Relaxed crystal structures

Sc4InN5 (I4/mmm), relaxed in r2SCAN:
{"group": "I4/mmm", "cell": {"a": 7.705, "c": 4.438}, "sites": [["Sc", "8i", 0.3037, 0, 0], ["In", "2b", 0, 0, 0.5], ["N", "2a", 0, 0, 0], ["N", "8j", 0.1927, 0.5, 0]]}

Sc4InN5 (C2/m), relaxed in r2SCAN:
{"group": "C2/m", "cell": {"a": 10.602, "b": 3.211, "c": 7.837, "beta": 119.33}, "sites": [["In", "2a", 0, 0, 0], ["Sc", "4i", 0.3995, 0, 0.5986], ["Sc", "4i", 0.8008, 0, 0.2012], ["N", "4i", 0.2043, 0, 0.3074], ["N", "4i", 0.6042, 0, 0.8951], ["N", "2c", 0, 0, 0.5]]}

Sc4InN5 (P4/nmm), relaxed in r2SCAN:
{"group": "P4/nmm", "origin": 2, "cell": {"a": 3.2, "c": 90.856}, "sites": [["In", "2c", 0.25, 0.25, 0.0132], ["In", "2c", 0.25, 0.25, 0.9605], ["In", "2c", 0.25, 0.25, 0.0658], ["In", "2c", 0.25, 0.25, 0.908], ["Sc", "2c", 0.25, 0.25, 0.1175], ["Sc", "2c", 0.25, 0.25, 0.8577], ["Sc", "2c", 0.25, 0.25, 0.1669], ["Sc", "2c", 0.25, 0.25, 0.8084], ["Sc", "2c", 0.25, 0.25, 0.2163], ["Sc", "2c", 0.25, 0.25, 0.7591], ["Sc", "2c", 0.25, 0.25, 0.2656], ["Sc", "2c", 0.25, 0.25, 0.7097], ["Sc", "2c", 0.25, 0.25, 0.315], ["Sc", "2c", 0.25, 0.25, 0.6604], ["Sc", "2c", 0.25, 0.25, 0.3643], ["Sc", "2c", 0.25, 0.25, 0.611], ["Sc", "2c", 0.25, 0.25, 0.4136], ["Sc", "2c", 0.25, 0.25, 0.5617], ["Sc", "2c", 0.25, 0.25, 0.463], ["Sc", "2c", 0.25, 0.25, 0.5123], ["N", "2c", 0.25, 0.25, 0.9868], ["N", "2c", 0.25, 0.25, 0.0395], ["N", "2c", 0.25, 0.25, 0.9342], ["N", "2c", 0.25, 0.25, 0.0921], ["N", "2c", 0.25, 0.25, 0.8821], ["N", "2c", 0.25, 0.25, 0.1422], ["N", "2c", 0.25, 0.25, 0.8331], ["N", "2c", 0.25, 0.25, 0.1916], ["N", "2c", 0.25, 0.25, 0.7837], ["N", "2c", 0.25, 0.25, 0.2409], ["N", "2c", 0.25, 0.25, 0.7344], ["N", "2c", 0.25, 0.25, 0.2903], ["N", "2c", 0.25, 0.25, 0.685], ["N", "2c", 0.25, 0.25, 0.3396], ["N", "2c", 0.25, 0.25, 0.6357], ["N", "2c", 0.25, 0.25, 0.389], ["N", "2c", 0.25, 0.25, 0.5864], ["N", "2c", 0.25, 0.25, 0.4383], ["N", "2c", 0.25, 0.25, 0.537], ["N", "2c", 0.25, 0.25, 0.4877]]}

Sc4InN5 (P3m1), relaxed in r2SCAN:
{"group": "P3m1", "cell": {"a": 3.236, "c": 107.017}, "sites": [["N", "1a", 0, 0, 0], ["N", "1b", "1/3", "2/3", 0.0242], ["N", "1c", "2/3", "1/3", 0.0486], ["N", "1a", 0, 0, 0.0728], ["N", "1b", "1/3", "2/3", 0.097], ["N", "1c", "2/3", "1/3", 0.1211], ["N", "1a", 0, 0, 0.1452], ["N", "1b", "1/3", "2/3", 0.1693], ["N", "1c", "2/3", "1/3", 0.1934], ["N", "1a", 0, 0, 0.2175], ["N", "1b", "1/3", "2/3", 0.2416], ["N", "1c", "2/3", "1/3", 0.2657], ["N", "1a", 0, 0, 0.2898], ["N", "1b", "1/3", "2/3", 0.3139], ["N", "1c", "2/3", "1/3", 0.338], ["N", "1a", 0, 0, 0.3621], ["N", "1b", "1/3", "2/3", 0.3862], ["N", "1c", "2/3", "1/3", 0.4103], ["N", "1a", 0, 0, 0.4343], ["N", "1b", "1/3", "2/3", 0.4584], ["N", "1c", "2/3", "1/3", 0.4825], ["N", "1a", 0, 0, 0.5066], ["N", "1b", "1/3", "2/3", 0.5307], ["N", "1c", "2/3", "1/3", 0.5548], ["N", "1a", 0, 0, 0.5789], ["N", "1b", "1/3", "2/3", 0.603], ["N", "1c", "2/3", "1/3", 0.6271], ["N", "1a", 0, 0, 0.6512], ["N", "1b", "1/3", "2/3", 0.6752], ["N", "1c", "2/3", "1/3", 0.6993], ["N", "1a", 0, 0, 0.7232], ["N", "1b", "1/3", "2/3", 0.7469], ["N", "1c", "2/3", "1/3", 0.7698], ["Sc", "1c", "2/3", "1/3", 0.0136], ["Sc", "1a", 0, 0, 0.0374], ["Sc", "1b", "1/3", "2/3", 0.0613], ["Sc", "1c", "2/3", "1/3", 0.0853], ["Sc", "1a", 0, 0, 0.1093], ["Sc", "1b", "1/3", "2/3", 0.1334], ["Sc", "1c", "2/3", "1/3", 0.1574], ["Sc", "1a", 0, 0, 0.1815], ["Sc", "1b", "1/3", "2/3", 0.2056], ["Sc", "1c", "2/3", "1/3", 0.2297], ["Sc", "1a", 0, 0, 0.2538], ["Sc", "1b", "1/3", "2/3", 0.2779], ["Sc", "1c", "2/3", "1/3", 0.302], ["Sc", "1a", 0, 0, 0.3261], ["Sc", "1b", "1/3", "2/3", 0.3502], ["Sc", "1c", "2/3", "1/3", 0.3743], ["Sc", "1a", 0, 0, 0.3984], ["Sc", "1b", "1/3", "2/3", 0.4225], ["Sc", "1c", "2/3", "1/3", 0.4466], ["Sc", "1a", 0, 0, 0.4706], ["Sc", "1b", "1/3", "2/3", 0.4947], ["Sc", "1c", "2/3", "1/3", 0.5188], ["Sc", "1a", 0, 0, 0.5429], ["Sc", "1b", "1/3", "2/3", 0.567], ["Sc", "1c", "2/3", "1/3", 0.5911], ["Sc", "1a", 0, 0, 0.6152], ["Sc", "1b", "1/3", "2/3", 0.6393], ["Sc", "1c", "2/3", "1/3", 0.6634], ["Sc", "1a", 0, 0, 0.6876], ["Sc", "1b", "1/3", "2/3", 0.7117], ["Sc", "1c", "2/3", "1/3", 0.7359], ["Sc", "1a", 0, 0, 0.7605], ["In", "1c", "2/3", "1/3", 0.7891], ["N", "1b", "1/3", "2/3", 0.7984], ["In", "1b", "1/3", "2/3", 0.8179], ["N", "1c", "2/3", "1/3", 0.8269], ["In", "1c", "2/3", "1/3", 0.8464], ["N", "1b", "1/3", "2/3", 0.8554], ["In", "1b", "1/3", "2/3", 0.8749], ["N", "1c", "2/3", "1/3", 0.8839], ["In", "1c", "2/3", "1/3", 0.9034], ["N", "1b", "1/3", "2/3", 0.9124], ["In", "1b", "1/3", "2/3", 0.932], ["N", "1c", "2/3", "1/3", 0.941], ["In", "1c", "2/3", "1/3", 0.9605], ["N", "1b", "1/3", "2/3", 0.9697], ["In", "1b", "1/3", "2/3", 0.9891]]}

Sc4InN5 (P4/nmm), relaxed in r2SCAN:
{"group": "P4/nmm", "origin": 2, "cell": {"a": 3.179, "c": 110.374}, "sites": [["Sc", "2c", 0.25, 0.25, 0.0102], ["Sc", "2c", 0.25, 0.25, 0.9694], ["Sc", "2c", 0.25, 0.25, 0.0509], ["Sc", "2c", 0.25, 0.25, 0.9287], ["Sc", "2c", 0.25, 0.25, 0.0917], ["Sc", "2c", 0.25, 0.25, 0.8879], ["Sc", "2c", 0.25, 0.25, 0.1324], ["Sc", "2c", 0.25, 0.25, 0.8472], ["Sc", "2c", 0.25, 0.25, 0.1732], ["Sc", "2c", 0.25, 0.25, 0.8065], ["Sc", "2c", 0.25, 0.25, 0.2139], ["Sc", "2c", 0.25, 0.25, 0.7657], ["Sc", "2c", 0.25, 0.25, 0.2546], ["Sc", "2c", 0.25, 0.25, 0.725], ["Sc", "2c", 0.25, 0.25, 0.2953], ["Sc", "2c", 0.25, 0.25, 0.6847], ["N", "2c", 0.25, 0.25, 0.9898], ["N", "2c", 0.25, 0.25, 0.0306], ["N", "2c", 0.25, 0.25, 0.949], ["N", "2c", 0.25, 0.25, 0.0713], ["N", "2c", 0.25, 0.25, 0.9083], ["N", "2c", 0.25, 0.25, 0.1121], ["N", "2c", 0.25, 0.25, 0.8675], ["N", "2c", 0.25, 0.25, 0.1529], ["N", "2c", 0.25, 0.25, 0.8267], ["N", "2c", 0.25, 0.25, 0.1937], ["N", "2c", 0.25, 0.25, 0.7859], ["N", "2c", 0.25, 0.25, 0.2345], ["N", "2c", 0.25, 0.25, 0.7451], ["N", "2c", 0.25, 0.25, 0.2752], ["N", "2c", 0.25, 0.25, 0.7043], ["N", "2c", 0.25, 0.25, 0.3156], ["In", "2c", 0.25, 0.25, 0.3382], ["In", "2c", 0.25, 0.25, 0.6363], ["In", "2c", 0.25, 0.25, 0.3868], ["In", "2c", 0.25, 0.25, 0.5907], ["N", "2c", 0.25, 0.25, 0.4433], ["N", "2c", 0.25, 0.25, 0.4532], ["N", "2c", 0.25, 0.25, 0.5223], ["N", "2c", 0.25, 0.25, 0.5124]]}

Sc4InN5 (R-3m), relaxed in r2SCAN:
{"group": "R-3m", "cell": {"a": 3.204, "c": 156.845}, "sites": [["Sc", "6c", 0, 0, 0.0248], ["Sc", "6c", 0, 0, 0.0743], ["Sc", "6c", 0, 0, 0.1238], ["Sc", "6c", 0, 0, 0.226], ["Sc", "6c", 0, 0, 0.2756], ["Sc", "6c", 0, 0, 0.3251], ["Sc", "6c", 0, 0, 0.3746], ["Sc", "6c", 0, 0, 0.4241], ["In", "6c", 0, 0, 0.1754], ["In", "6c", 0, 0, 0.4739], ["N", "3a", 0, 0, 0], ["N", "3b", 0, 0, 0.5], ["N", "6c", 0, 0, 0.0495], ["N", "6c", 0, 0, 0.099], ["N", "6c", 0, 0, 0.1493], ["N", "6c", 0, 0, 0.2015], ["N", "6c", 0, 0, 0.2508], ["N", "6c", 0, 0, 0.3003], ["N", "6c", 0, 0, 0.3498], ["N", "6c", 0, 0, 0.3994], ["N", "6c", 0, 0, 0.4489]]}
